Relaxed crystal structures

Th2CBr3 (C2/m), relaxed in r2SCAN+rVV10:
{"group": "C2/m", "cell": {"a": 16.877, "b": 4.159, "c": 11.138, "beta": 119.19}, "sites": [["Th", "4i", 0.0825, 0, 0.4534], ["Th", "4i", 0.3691, 0, 0.2188], ["C", "4i", 0.0781, 0, 0.6635], ["Br", "4i", 0.1617, 0, 0.0178], ["Br", "4i", 0.2671, 0, 0.3821], ["Br", "4i", 0.4501, 0, 0.7737]]}

LiB6C (Amm2), relaxed in r2SCAN+rVV10:
{"group": "Amm2", "cell": {"a": 4.691, "b": 8.974, "c": 5.633}, "sites": [["Li", "4d", 0, 0.2063, 0], ["B", "4c", 0.3171, 0, 0.063], ["B", "4c", 0.3165, 0, 0.5778], ["B", "4e", 0.5, 0.1696, 0.1578], ["B", "4e", 0.5, 0.1693, 0.4827], ["B", "8f", 0.1935, 0.098, 0.3211], ["C", "4c", 0.1461, 0, 0.8191]]}

CaB2C6 (Fmm2), relaxed in r2SCAN+rVV10:
{"group": "Fmm2", "cell": {"a": 5.141, "b": 8.772, "c": 9.001}, "sites": [["Ca", "4a", 0, 0, 0], ["B", "8c", 0, 0.2417, 0.3364], ["C", "8b", 0.25, 0.25, 0.0846], ["C", "8b", 0.25, 0.25, 0.4238], ["C", "8c", 0, 0.2484, 0.1653]]}

CaB2C6 (Cmmm), relaxed in r2SCAN+rVV10:
{"group": "Cmmm", "cell": {"a": 5.161, "b": 8.995, "c": 4.415}, "sites": [["Ca", "2c", 0.5, 0, 0.5], ["B", "4i", 0, 0.3311, 0], ["C", "4i", 0, 0.1608, 0], ["C", "8p", 0.2413, 0.0811, 0]]}

CaB2C2 (I4/mcm), relaxed in r2SCAN+rVV10:
{"group": "I4/mcm", "cell": {"a": 5.341, "c": 7.333}, "sites": [["Ca", "4a", 0, 0, 0.25], ["B", "8h", 0.1386, 0.6386, 0], ["C", "8h", 0.3404, 0.8404, 0]]}

CaB2C4 (Amm2), relaxed in r2SCAN+rVV10:
{"group": "Amm2", "cell": {"a": 4.365, "b": 7.915, "c": 4.555}, "sites": [["Ca", "2a", 0, 0, 0], ["B", "4e", 0.5, 0.1682, 0.8114], ["C", "2b", 0.5, 0, 0.3159], ["C", "2b", 0.5, 0, 0.6361], ["C", "4e", 0.5, 0.1593, 0.1537]]}
